Relaxed structures: amorphous SiO2/HfO2 with an oxide layer of 75% W and 25% Ta

Each slab has the added oxide between SiO2 below and HfO2 above. Learned potentials melted, quenched and relaxed it. DFT then relaxed only its middle, for up to 12 steps.

A slab (Hf24O119Si24Ta2W6), relaxed in r2SCAN:
175
Lattice="10.5 0 0 0 10.5 0 0 0 31" pbc="T T F"
O 1.498 8.148 5.404
O 4.139 8.991 5.534
O 9.318 9.075 5.506
O 3.448 6.298 5.824
O 6.758 9.815 5.773
Si 2.994 7.885 6.007
Si 0.307 8.926 6.195
O 0.81 10.486 6.298
Si 8.231 9.89 6.432
Si 5.265 9.789 6.46
O 5.073 0.924 6.634
O 8.931 0.849 6.824
O 4.364 3.748 6.865
O 0.397 2.699 7.076
Si 3.603 5.219 7.085
Si 0.012 1.104 7.187
Si 4.455 2.186 7.471
O 2.082 4.79 7.515
O 2.825 8.132 7.615
O 10.45 8.149 7.613
O 2.952 1.601 7.67
O 5.263 8.869 7.837
O 8.076 9.159 7.865
Si 1.056 3.74 8.185
O 4.382 6.175 8.192
O 8.307 6.559 8.284
Si 9.045 8.014 8.443
Si 4.171 7.804 8.473
O 0.596 0.721 8.685
O 5.297 2.321 8.87
Si 2.056 1.378 9.003
O 6.665 4.502 8.985
O 10.365 4.466 8.991
O 1.799 2.934 9.392
Si 7.548 5.787 9.51
Si 5.972 3.348 9.892
O 3.967 8.043 10.036
O 9.156 8.287 10.047
O 2.787 0.651 10.226
O 0.569 6.696 10.197
Si 10.283 5.278 10.353
O 6.609 6.735 10.433
O 8.691 5.393 10.596
O 7.029 2.616 10.906
O 4.798 3.921 10.872
Si 10.474 8.034 10.967
O 0.611 9.539 11.002
O 0.341 4.378 11.552
Si 3.881 8.126 11.646
O 10.228 1.738 11.657
O 6.521 10.029 11.717
Si 3.061 0.532 11.828
Si 6.639 6.981 12.05
Si 0.222 0.226 12.081
O 3.793 9.655 12.116
O 2.578 7.325 12.157
O 4.019 1.755 12.269
Si 4.432 3.3 12.321
Si 10.237 3.175 12.448
O 5.154 7.495 12.381
Si 7.329 2.627 12.505
O 0.015 7.497 12.51
O 7.79 7.968 12.607
O 1.69 0.557 12.712
O 8.673 3.491 12.85
O 6.809 5.613 12.921
O 9.496 10.092 12.931
O 3.285 4.175 12.999
W 7.575 9.844 13.046
O 5.908 3.328 13.166
O 7.535 1.271 13.286
Si 1.425 7.242 13.287
O 0.781 3.225 13.684
Si 1.999 4.267 14.012
O 1.452 5.791 13.993
O 1.691 8.417 14.38
O 6.751 9.549 14.611
W 6.443 4.941 14.654
O 5.108 5.868 15.095
O 2.574 3.858 15.444
O 9.792 7.958 15.425
O 7.85 5.696 15.463
O 6.264 3.451 15.75
O 5.616 0.915 15.842
W 1.693 8.921 16.198
O 3.221 9.647 16.449
W 8.809 7.098 16.526
O 7.245 7.97 16.521
Ta 6.661 9.942 16.697
O 8.344 0.068 16.886
O 0.527 2.171 16.895
O 9.921 5.539 16.933
O 0.523 10.028 16.88
W 5.567 2.251 17.14
Hf 2.106 3.143 17.165
O 1.684 7.45 17.25
O 3.811 2.155 17.544
Hf 9.723 1.211 18.083
O 1.998 4.867 18.089
O 6.366 1.106 18.188
O 9.443 7.657 18.189
O 5.882 9.167 18.217
O 5.968 3.669 18.332
Ta 0.616 6.075 18.296
O 8.683 2.781 18.388
O 8.576 0.064 19.686
O 0.231 2.055 19.696
O 10.456 5.016 19.755
O 0.884 7.33 19.82
O 4.442 4.996 19.912
O 3.963 7.574 19.941
O 0.705 9.917 19.94
O 7.503 5.016 20.047
O 3.907 10.117 20.06
W 5.854 3.897 20.206
O 7.541 8.025 20.21
Hf 9.462 8.719 20.164
Hf 5.594 8.767 20.162
Hf 9.178 3.415 20.261
Hf 2.359 8.754 20.433
O 4.848 2.446 20.628
O 7.286 2.572 20.706
Hf 0.63 0.942 21.423
Hf 7.839 0.763 21.471
Hf 3.893 0.949 21.549
O 2.275 1.994 21.526
Hf 3.97 6.157 21.532
Hf 0.638 5.967 21.564
Hf 7.612 6.374 21.551
O 9.482 7.282 21.61
O 5.742 7.281 21.722
O 5.976 10.243 21.718
O 9.431 2.025 21.818
O 2.332 4.855 21.95
O 2.296 7.358 21.877
O 5.854 4.706 21.981
O 9.369 4.764 22.001
O 9.382 9.909 21.974
O 2.303 10 22.03
O 0.615 0.666 23.635
O 4.099 0.659 23.63
O 7.619 0.661 23.635
O 0.616 5.915 23.63
O 4.116 5.911 23.633
O 7.597 5.914 23.635
O 0.61 3.393 23.833
O 4.109 3.382 23.816
O 7.604 3.388 23.823
O 0.615 8.639 23.822
O 4.113 8.635 23.824
O 7.616 8.639 23.832
Hf 2.362 4.506 24.114
Hf 5.854 4.508 24.118
Hf 9.357 4.503 24.115
Hf 5.862 9.749 24.114
Hf 2.363 9.756 24.116
Hf 9.366 9.757 24.121
Hf 0.611 1.92 25.219
Hf 4.106 1.919 25.211
Hf 7.607 1.922 25.213
Hf 0.614 7.172 25.213
Hf 4.112 7.168 25.217
Hf 7.611 7.167 25.219
O 2.358 0.628 25.591
O 5.857 0.628 25.577
O 9.364 0.629 25.593
O 2.364 3.07 25.642
O 5.854 3.068 25.642
O 9.353 3.069 25.641
O 2.364 5.878 25.585
O 5.857 5.876 25.596
O 9.36 5.878 25.581
O 2.362 8.32 25.643
O 5.861 8.318 25.644
O 9.367 8.318 25.645

A slab (Hf24O119Si24Ta2W6), relaxed in r2SCAN:
175
Lattice="10.5 0 0 0 10.5 0 0 0 31" pbc="T T F"
O 9.98 6.447 5.406
O 8.835 9.25 5.427
O 8.344 1.584 5.833
O 1.002 4.284 5.752
Si 9.176 7.733 6.045
O 8.813 4.104 6.148
O 4.013 0.08 6.208
O 3.7 4.014 6.17
Si 10.143 5.045 6.247
O 7.734 7.048 6.237
O 5.351 8.254 6.2
O 2.123 1.965 6.273
Si 8.335 0.041 6.356
O 6.27 3.27 6.418
Si 2.203 3.553 6.578
O 1.362 9.98 6.632
Si 7.845 2.907 6.669
O 6.756 10.362 6.695
O 5.545 5.747 6.788
Si 5.262 9.753 6.824
Si 2.582 0.539 6.86
Si 6.294 7.138 6.918
Si 5.084 4.227 6.986
O 10.095 8.07 7.341
O 9.394 0.018 7.611
Si 0.196 9.522 7.697
O 10.331 5.324 7.849
O 1.98 3.914 8.166
O 7.871 2.614 8.284
O 4.989 9.603 8.411
O 2.798 0.661 8.459
O 6.611 7.559 8.465
O 4.756 4.007 8.556
Si 0.583 4.335 8.896
O 8.065 5.008 8.988
O 10.26 2.956 9.068
O 0.914 9.46 9.145
Si 8.641 3.49 9.334
Si 7.219 6.32 9.552
Si 2.016 10.486 9.725
Si 4.73 9.799 10.01
Si 4.744 4.557 10.062
O 0.795 5.332 10.181
O 3.42 5.463 10.2
O 5.954 5.609 10.286
O 3.151 9.544 10.406
O 4.932 0.806 10.634
O 1.281 1.141 10.608
O 8.232 6.816 10.729
O 8.317 3.035 10.813
O 5.672 8.727 10.797
O 4.732 3.343 11.139
Si 2.128 5.257 11.121
O 2.024 3.734 11.593
Si 4.456 1.869 11.796
Si 1.472 2.241 11.805
Si 8.858 3.098 12.33
Si 8.286 6.41 12.325
O 2.924 1.653 12.389
O 10.454 2.591 12.43
O 2.366 6.258 12.367
Si 5.922 8.445 12.388
O 8.578 4.77 12.627
O 6.881 7.167 12.792
O 4.396 8.111 12.925
O 6.622 9.834 12.911
O 7.99 1.872 12.999
O 9.548 7.248 12.998
O 5.405 1.662 13.085
Si 3.003 7.394 13.344
O 10.043 9.95 13.371
Si 6.764 0.887 13.471
O 1.695 8.393 13.47
W 10.453 8.487 14.113
O 3.231 6.857 14.844
O 6.902 0.601 15.073
O 8.283 3.22 15.203
O 8.67 8.547 15.164
O 7.848 5.867 15.445
O 0.113 6.655 15.394
O 9.4 0.829 15.773
O 0.758 2.81 15.771
O 0.615 9.129 15.894
O 3.572 2.407 16.134
Ta 7.949 9.899 16.131
W 9.392 2.555 16.294
W 9.245 6.059 16.394
W 2.254 3.265 16.767
Hf 3.063 7.047 16.752
O 2.651 5.029 16.86
O 9.76 4.462 17.049
O 3.864 8.94 16.956
O 6.511 9.014 16.976
O 5.512 4.398 17.472
Ta 0.325 9.211 17.78
O 9.026 9.812 17.761
O 8.561 2.198 17.879
O 4.772 6.845 17.91
O 8.885 7.113 17.857
O 1.546 7.579 17.997
W 5.113 9.053 18.282
O 1.95 2.713 18.416
O 1.204 0.104 18.504
O 5.287 0.285 18.584
W 5.128 5.245 18.88
O 6.826 5.764 19.466
O 4.239 3.626 19.584
O 3.21 5.807 19.603
O 6.641 8.434 19.57
O 3.796 8.811 19.63
O 10.339 8.424 19.683
Hf 8.522 2.062 19.91
O 10.314 3.133 19.858
O 6.791 3.194 19.864
O 10.315 5.931 19.852
Hf 8.493 7.064 19.878
Hf 1.56 6.904 20.045
Hf 1.337 1.627 20.124
O 3.318 1.089 20.188
Hf 5.241 1.752 20.219
O 7.163 0.675 20.429
O 9.908 0.667 20.473
Hf 3.394 4.448 21.331
Hf 10.326 4.461 21.328
Hf 6.823 4.481 21.423
O 5.105 5.494 21.356
O 8.485 5.665 21.431
Hf 6.612 9.431 21.371
Hf 10.445 9.515 21.395
Hf 3.413 9.792 21.38
O 1.559 0.187 21.627
O 1.616 5.512 21.569
O 8.535 8.448 21.636
O 5.115 0.313 21.688
O 1.656 2.99 21.696
O 1.631 8.2 21.661
O 8.579 3.068 21.803
O 5.072 2.982 21.886
O 5.022 8.334 21.911
O 3.326 4.159 23.469
O 6.83 4.163 23.471
O 10.327 4.16 23.465
O 3.341 9.412 23.476
O 6.837 9.414 23.481
O 10.332 9.409 23.478
O 3.332 1.636 23.666
O 6.832 1.64 23.672
O 10.332 1.635 23.66
O 3.332 6.889 23.664
O 6.832 6.89 23.671
O 10.332 6.888 23.664
Hf 1.581 2.754 23.95
Hf 5.081 2.754 23.957
Hf 8.583 2.755 23.954
Hf 1.583 8.005 23.959
Hf 5.084 8.006 23.963
Hf 8.584 8.008 23.964
Hf 10.33 5.418 25.049
Hf 3.333 0.17 25.058
Hf 6.834 0.172 25.062
Hf 10.334 0.172 25.056
Hf 3.328 5.419 25.05
Hf 6.83 5.42 25.055
O 1.579 4.129 25.419
O 5.079 4.129 25.424
O 8.581 4.13 25.423
O 1.586 9.38 25.428
O 5.084 9.382 25.433
O 8.584 9.381 25.436
O 1.58 1.322 25.482
O 5.08 1.322 25.486
O 8.587 1.323 25.483
O 1.581 6.569 25.48
O 5.078 6.568 25.486
O 8.583 6.569 25.484

A slab (Hf24O119Si24Ta2W6), relaxed in r2SCAN:
175
Lattice="10.5 0 0 0 10.5 0 0 0 31" pbc="T T F"
O 6.786 10.088 5.499
O 1.712 0.873 5.628
O 9.535 0.22 5.704
O 4.285 0.281 5.692
O 4.627 8.132 5.758
O 4.343 5.45 6.006
O 7.779 2.079 6.058
O 3.583 2.873 6.051
O 2.183 6.984 6.074
Si 5.308 9.598 6.11
Si 8.001 0.454 6.237
Si 3.167 1.306 6.26
Si 0.483 0.132 6.439
O 9.868 6.897 6.383
Si 3.774 6.914 6.47
O 8.024 4.979 6.65
O 0.832 9.074 6.712
Si 4.42 4.039 6.834
Si 0.841 7.464 6.862
Si 7.532 3.424 6.982
O 5.934 3.531 7.04
Si 8.569 6.41 7.273
O 7.524 7.674 7.515
O 5.565 9.463 7.707
O 7.997 10.326 7.766
O 0.487 0.898 7.886
O 3.092 1.121 7.865
O 3.866 6.94 8.114
O 8.294 2.97 8.334
O 3.903 4.361 8.348
Si 7.041 9.083 8.268
O 1.005 6.893 8.386
Si 1.804 0.98 8.831
O 9.058 6.115 8.783
Si 3.947 5.738 9.221
Si 10.367 6.678 9.534
O 1.977 10.079 9.585
O 5.538 5.889 9.762
O 1.732 2.168 9.938
Si 8.052 2.779 9.915
O 6.895 8.879 9.866
O 10.237 8.171 10.148
O 4.385 9.573 10.424
O 6.933 1.709 10.503
O 9.441 2.143 10.47
O 7.488 4.163 10.535
O 2.998 5.712 10.518
O 0.065 5.686 10.808
Si 2.893 9.904 10.905
Si 6.137 4.958 10.975
Si 5.797 9.119 11.037
Si 2.06 2.133 11.547
O 4.835 4.165 11.46
Si 0.377 8.732 11.524
O 10.203 10.188 11.63
O 2.953 0.789 11.74
O 2.008 8.796 11.692
Si 9.857 1.256 11.774
Si 6.993 1.176 12.027
Si 3.309 4.936 11.993
O 5.373 7.935 12.009
O 6.45 10.187 12.059
O 2.725 3.406 12.17
O 6.676 5.8 12.311
O 0.655 1.969 12.386
Si 0.376 6.027 12.371
O 0.012 7.599 12.645
O 8.502 1.275 12.673
O 1.809 5.536 12.76
Si 5.496 6.688 12.984
O 4.131 5.878 13.125
O 6.254 1.974 13.239
O 9.736 5.268 13.408
O 2.974 0.077 14.355
O 5.783 7.325 14.493
O 0.173 0.083 14.689
O 8.838 8.24 14.852
Ta 6.798 1.755 15.013
W 8.948 4.929 15.011
O 8.593 3.206 15.144
O 7.399 5.634 15.273
O 5.6 0.426 15.445
W 1.79 0.31 15.538
O 8.225 0.446 15.536
O 5.862 3.28 15.562
W 9.374 9.554 15.79
O 1.769 2.001 16.086
W 5.677 6.943 16.288
O 9.95 5.61 16.417
O 0.889 9.149 16.449
O 4.88 5.406 16.706
O 4.665 8.303 16.827
O 2.861 10.208 17.139
Hf 4.992 0.02 17.29
O 4.11 1.949 17.261
Ta 5.452 3.486 17.444
O 7.045 7.161 17.396
O 6.625 1.782 17.522
O 9.002 9.081 17.453
O 1.541 4.581 17.708
Hf 2.338 2.762 18.069
O 6.685 9.726 18.092
W 0.095 5.559 18.238
W 1.807 8.93 18.197
O 6.874 4.294 18.302
O 1.683 7.116 18.37
O 0.536 2.014 18.516
O 9.474 4.349 18.804
O 4.137 3.787 18.86
O 9.6 7.037 18.955
Hf 7.707 8.306 19.077
O 0.522 9.7 19.065
Hf 7.146 0.991 19.306
O 5.044 0.43 19.363
O 3.081 9.194 19.434
O 4.234 6.529 19.683
O 8.515 10.059 19.955
O 8.571 2.307 20.053
O 2.24 2.839 20.128
Hf 7.419 4.079 20.208
O 0.764 5.39 20.156
O 7.45 6.41 20.198
Hf 0.151 2.639 20.297
O 6.123 2.42 20.356
Hf 2.486 6.552 20.596
O 6.085 8.647 20.579
Hf 4.206 3.134 20.892
Hf 4.43 9.866 20.922
Hf 9.625 6.47 21.042
Hf 10.221 9.634 21.035
Hf 5.528 6.675 21.116
O 0.828 7.857 21.075
O 5.794 4.672 21.233
O 0.293 0.985 21.251
O 8.904 4.649 21.537
O 3.738 1.18 21.57
O 3.208 4.897 21.561
O 3.612 8.047 21.615
O 8.785 8.21 21.579
O 4.756 2.949 23.181
O 10.007 2.945 23.177
O 4.757 6.448 23.18
O 10.006 6.444 23.178
O 4.756 9.946 23.18
O 10.006 9.944 23.178
O 2.228 2.945 23.376
O 7.479 2.944 23.375
O 2.229 6.447 23.375
O 7.477 6.444 23.373
O 2.228 9.947 23.375
O 7.477 9.945 23.373
Hf 3.341 1.196 23.664
Hf 8.591 1.195 23.66
Hf 3.341 4.698 23.664
Hf 8.592 4.695 23.66
Hf 3.342 8.197 23.663
Hf 8.591 8.195 23.66
Hf 0.754 2.944 24.764
Hf 6.006 2.945 24.765
Hf 0.753 6.444 24.763
Hf 6.005 6.444 24.764
Hf 0.755 9.944 24.764
Hf 6.005 9.944 24.765
O 4.707 1.198 25.138
O 9.957 1.198 25.135
O 4.707 4.702 25.14
O 9.957 4.697 25.136
O 4.708 8.198 25.139
O 9.957 8.196 25.135
O 1.899 1.194 25.188
O 7.149 1.195 25.186
O 1.898 4.695 25.186
O 7.149 4.694 25.186
O 1.899 8.195 25.188
O 7.15 8.194 25.183

A slab (Hf24O119Si24Ta2W6), relaxed in r2SCAN:
175
Lattice="10.5 0 0 0 10.5 0 0 0 30" pbc="T T F"
O 7.659 10.104 5.042
O 9.969 1.146 5.139
O 10.209 9.089 5.051
O 5.078 9.391 5.117
O 5.818 1.536 5.156
O 4.571 6.675 5.233
O 2.568 8.235 5.252
O 1.618 2.688 5.402
Si 6.171 0 5.618
O 4.926 4.071 5.603
O 2.42 5.132 5.643
Si 9.177 10.267 5.572
Si 4.148 8.184 5.706
O 7.561 3.459 5.791
Si 1.2 8.951 5.766
O 1.77 10.483 5.778
Si 0.911 1.338 5.908
Si 6.017 2.934 5.996
Si 4.015 5.354 6.021
Si 1.333 4.062 6.237
O 10.188 4.301 6.243
Si 8.727 3.839 6.88
O 0.701 8.116 7.07
O 6.209 0.022 7.248
O 9.097 10.41 7.212
O 4.386 8.223 7.329
O 0.667 1.459 7.508
O 5.759 2.565 7.566
O 4.184 5.686 7.63
O 8.077 5.046 7.742
O 1.819 3.884 7.758
O 8.884 2.545 7.854
Si 9.695 1.157 8.098
Si 5.887 1.155 8.357
Si 4.749 7.035 8.389
O 6.361 6.863 8.599
Si 0.97 7.788 8.605
O 1.419 6.238 8.797
O 4.402 0.8 8.971
Si 7.373 5.693 9.044
Si 1.766 4.696 9.139
O 2.111 8.682 9.295
O 10.127 8.113 9.416
O 9.811 0.813 9.64
O 6.885 1.19 9.635
O 3.175 4.412 9.891
O 6.508 4.628 9.896
O 4.207 7.351 9.871
O 1.874 0.797 10.012
O 8.504 6.266 10.043
O 0.606 4.131 10.13
Si 3.468 0.735 10.286
Si 3.1 8.326 10.538
Si 9.297 7.511 10.65
Si 0.461 0.787 10.776
O 3.654 9.776 11.023
O 3.781 2.083 11.156
Si 6.996 1.353 11.254
Si 3.514 3.684 11.299
O 8.361 8.668 11.284
Si 6.396 4.377 11.496
O 6.973 2.88 11.711
Si 0.663 3.64 11.688
O 2.372 7.486 11.732
O 0.104 10.013 11.731
O 8.338 0.718 11.849
O 0.405 2.057 11.754
O 4.825 4.357 11.946
O 10.223 7.06 11.935
O 5.794 0.508 11.981
O 2.195 3.926 12.232
Si 9.045 9.826 12.208
O 7.228 5.432 12.358
O 10.103 4.38 12.586
W 1.185 7.201 13.234
O 5.524 8.706 13.272
Hf 8.771 5.425 13.592
W 5.655 10.352 13.732
O 8.855 9.471 13.768
O 1.278 8.729 13.931
O 6.899 1.242 14.18
O 2.538 6.157 14.225
O 4.071 0.427 14.386
O 0.026 6.359 14.37
O 8.131 3.959 14.626
O 8.024 7.098 14.72
O 2.093 3.142 15.137
O 6.68 9.601 15.339
Hf 7.185 2.586 15.545
W 2.513 4.879 15.542
W 8.241 8.689 15.451
O 4.205 4.653 15.829
Hf 3.186 1.573 15.858
O 9.939 9.382 16.119
O 5.176 2.195 16.19
O 2.086 0.151 16.491
O 10.199 4.04 16.729
O 8.546 1.811 16.765
O 6.595 4.16 16.91
O 1.957 5.317 17.156
O 7.965 8.216 17.183
Ta 0.627 9.826 17.502
W 5.078 3.579 17.633
O 3.265 2.439 17.744
W 9.757 2.76 17.777
O 1.685 8.341 17.822
O 0.498 1.363 17.992
O 4.172 4.899 18.435
O 9.699 9.661 18.91
O 5.8 2.79 19.044
O 8.772 3.343 19.136
O 6.43 7.004 19.24
Hf 7.712 8.5 19.175
O 0.785 3.393 19.277
O 6.62 10.072 19.274
Hf 2.195 4.989 19.393
Hf 2.274 1.741 19.53
O 0.741 6.546 19.468
O 1.612 10.238 19.534
Hf 2.25 8.214 19.765
O 3.981 1.132 20.332
O 3.258 6.452 20.255
O 4.074 8.775 20.278
O 3.135 3.481 20.393
O 9.018 8.027 20.733
Hf 5.244 6.842 20.754
Hf 5.408 10.253 20.803
Hf 10.347 10.32 20.804
O 9.171 1.36 20.896
Hf 5.056 3.063 20.941
Hf 9.976 3.203 20.92
Ta 10.137 6.519 21.036
O 9.013 5.071 21.051
O 1.113 1.546 21.289
O 5.846 4.919 21.278
O 1.054 4.957 21.392
O 1.035 8.406 21.377
O 6.364 8.459 21.436
O 6.268 1.523 21.462
O 5.102 3.206 23.023
O 10.351 3.203 23.019
O 5.105 6.704 23.022
O 10.356 6.706 23.021
O 5.105 10.207 23.023
O 10.354 10.208 23.022
O 2.38 3.205 23.221
O 7.63 3.204 23.218
O 2.383 6.704 23.22
O 7.633 6.705 23.216
O 2.383 10.206 23.22
O 7.631 10.205 23.226
Hf 1.269 1.454 23.505
Hf 6.519 1.455 23.508
Hf 1.269 4.955 23.506
Hf 6.519 4.955 23.505
Hf 1.271 8.455 23.505
Hf 6.52 8.454 23.507
Hf 3.854 3.204 24.61
Hf 9.106 3.203 24.606
Hf 3.857 6.703 24.609
Hf 9.105 6.703 24.607
Hf 3.856 10.205 24.608
Hf 9.109 10.204 24.61
O 2.711 1.455 25.032
O 5.153 1.456 24.981
O 7.963 1.456 25.034
O 10.404 1.456 24.979
O 2.71 4.955 25.034
O 5.152 4.953 24.979
O 7.961 4.955 25.029
O 10.401 4.954 24.977
O 2.713 8.455 25.031
O 5.153 8.453 24.98
O 7.962 8.452 25.033
O 10.403 8.456 24.978

A slab (Hf24O119Si24Ta2W6), relaxed in r2SCAN:
175
Lattice="10.5 0 0 0 10.5 0 0 0 31" pbc="T T F"
O 7.376 3.233 5.227
O 6.539 0.26 5.635
Si 7.037 1.801 6.012
O 9.09 5.178 6.127
O 6.461 5.6 6.181
Si 7.638 4.477 6.268
O 8.537 1.467 6.54
O 4.227 7.091 6.641
O 10.352 9.984 6.596
O 6.605 8.215 6.699
O 0.634 2.072 6.82
O 5.668 2.308 6.752
O 10.481 7.232 6.855
Si 6.073 9.755 6.851
Si 5.798 6.813 7.01
O 4.453 9.65 6.988
Si 9.944 0.983 7.126
O 2.06 8.692 7.122
O 3.15 3.108 7.217
O 0.946 4.693 7.229
Si 10.15 5.696 7.252
Si 0.469 8.68 7.372
Si 3.575 8.362 7.458
Si 1.544 3.213 7.558
O 7.687 3.846 7.766
Si 4.573 2.698 7.878
O 6.627 10.364 8.267
O 5.784 6.479 8.617
O 9.738 0.863 8.727
O 9.519 5.755 8.746
O 4.537 1.378 8.834
O 5.279 3.87 8.792
O 3.736 7.984 9.047
O 0.088 8.867 8.954
O 1.504 2.949 9.146
Si 6.876 3.673 9.15
Si 5.978 0.838 9.399
O 6.986 2.122 9.636
Si 10.381 10.278 9.72
Si 4.716 6.919 9.753
O 7.377 4.844 10.12
Si 8.631 5.882 10.098
O 1.3 0.422 10.152
O 3.771 5.733 10.329
Si 1.823 1.924 10.503
O 8.246 7.436 10.451
O 5.614 0.21 10.827
O 9.325 9.899 10.853
O 5.36 7.655 11.043
O 3.317 1.596 11.222
O 9.482 5.332 11.332
Si 8.895 8.501 11.528
O 1.412 5.801 11.562
Si 2.986 5.745 11.748
O 0.927 2.439 11.78
Si 4.35 0.474 11.857
O 3.64 9.52 11.965
Si 0.014 6.145 12.25
O 10.154 7.726 12.194
Si 4.458 8.167 12.309
O 5.827 3.399 12.537
O 3.389 4.413 12.55
O 3.367 7.037 12.632
O 7.835 9.023 12.649
O 7.585 1.338 12.85
O 10.498 0.031 13.199
O 5.179 0.554 13.314
Si 7.124 2.805 13.296
O 8.332 3.885 13.37
Si 4.702 4.173 13.438
W 0.721 1.547 13.474
O 5.458 8.342 13.575
O 10.305 5.587 13.755
Ta 6.904 10.175 13.771
O 2.289 1.176 14.046
O 5.324 5.513 14.067
Si 8.831 5.154 14.296
O 7.813 6.393 14.325
O 4.219 3.127 14.593
O 10.255 2.35 14.836
O 6.735 2.737 14.93
O 8.024 0.428 15.148
Ta 6.081 7.032 15.065
O 6.83 8.868 15.429
O 8.933 4.551 15.804
Hf 8.571 2.444 15.911
W 4.971 2.326 16.097
O 4.613 6.953 16.209
O 6.016 0.961 16.66
O 3.432 1.675 16.729
O 6.814 6.139 16.818
O 5.259 3.701 17.111
Hf 7.595 10.021 17.067
O 8.872 1.155 17.331
O 9.17 8.627 17.329
O 0.875 0.228 17.399
O 2.927 4.923 17.518
O 0.026 5.711 17.552
O 7.941 3.489 17.811
Hf 8.447 5.404 17.756
Hf 4.956 5.692 17.783
Hf 2.687 0.347 18.088
O 0.655 3.04 18.127
O 6.089 8.96 18.065
O 3.141 8.967 18.21
W 1.316 4.693 18.252
Hf 10.338 1.15 18.769
O 8.213 7.027 19.14
W 9.44 8.482 19.132
O 8.205 10.067 19.173
O 6.19 2.044 19.326
O 6.1 4.865 19.345
O 4.418 6.916 19.251
W 4.768 8.809 19.26
O 4.34 0.242 19.481
O 0.393 7.493 19.498
O 1.755 1.157 19.681
W 7.459 3.203 19.803
O 8.788 4.764 19.806
O 1.562 5.118 19.937
O 10.457 9.943 19.956
O 8.816 1.978 20.094
O 5.439 8.852 20.847
O 4.294 3.284 20.96
Hf 5.009 1.454 21.052
O 8.72 8.417 21.056
O 2.221 8.667 21.078
Hf 8.509 6.336 21.153
Hf 1.659 6.819 21.212
Hf 8.555 10.464 21.346
O 6.856 3.543 21.438
Hf 5.086 5.021 21.355
Hf 1.605 10.482 21.418
O 6.823 0.817 21.818
O 3.424 6.099 21.822
O 3.304 0.876 21.919
O 6.716 6.212 21.874
O 10.36 6.351 21.916
O 10.293 0.784 21.962
O 1.575 4.861 23.546
O 5.069 4.862 23.545
O 8.572 4.866 23.54
O 1.569 10.112 23.543
O 5.078 10.113 23.541
O 8.568 10.114 23.543
O 1.571 2.137 23.743
O 5.074 2.137 23.736
O 8.572 2.142 23.727
O 1.574 7.386 23.738
O 5.072 7.389 23.734
O 8.571 7.389 23.736
Hf 3.321 1.024 24.026
Hf 6.824 1.021 24.025
Hf 10.319 1.024 24.027
Hf 3.322 6.272 24.03
Hf 6.821 6.274 24.026
Hf 10.321 6.275 24.026
Hf 1.571 3.61 25.13
Hf 5.074 3.606 25.128
Hf 8.572 3.608 25.122
Hf 1.572 8.858 25.126
Hf 5.073 8.858 25.126
Hf 8.571 8.859 25.127
O 3.321 4.9 25.504
O 6.82 4.899 25.496
O 10.32 4.902 25.497
O 3.322 10.151 25.495
O 6.821 10.15 25.501
O 10.316 10.151 25.498
O 3.323 2.459 25.553
O 6.826 2.457 25.55
O 10.317 2.46 25.553
O 3.323 7.71 25.554
O 6.82 7.708 25.553
O 10.321 7.71 25.552
